Relaxed crystal structures

AgF3 (R-3c), relaxed in r2SCAN:
{"group": "R-3c", "cell": {"a": 5.476, "c": 14.219}, "sites": [["Ag", "6b", 0, 0, 0], ["F", "18e", 0.5964, 0, 0.25]]}

AgF3 (R-3c), relaxed in r2SCANh:
{"group": "R-3c", "cell": {"a": 5.244, "c": 14.335}, "sites": [["Ag", "6b", 0, 0, 0], ["F", "18e", 0.6281, 0, 0.25]]}

AgF2 (Cmce), relaxed in r2SCANh:
{"group": "Cmce", "cell": {"a": 5.621, "b": 5.729, "c": 5.151}, "sites": [["Ag", "4a", 0, 0, 0], ["F", "8e", 0.25, 0.1487, 0.25]]}

AgF3 (P6322), relaxed in r2SCAN:
{"group": "P6_322", "cell": {"a": 5.023, "c": 4.95}, "sites": [["Ag", "2c", "1/3", "2/3", 0.25], ["F", "6g", 0.3458, 0, 0]]}

AgF3 (P6322), no spin, relaxed in r2SCAN:
{"group": "P6_322", "cell": {"a": 5.04, "c": 4.973}, "sites": [["Ag", "2c", "1/3", "2/3", 0.25], ["F", "6g", 0.3529, 0, 0]]}

Ag2F5 (P4/m), relaxed in r2SCAN:
{"group": "P4/m", "cell": {"a": 5.681, "c": 4.02}, "sites": [["Ag", "1a", 0, 0, 0], ["Ag", "1c", 0.5, 0.5, 0], ["F", "1b", 0, 0, 0.5], ["F", "4j", 0.3224, 0.2053, 0]]}
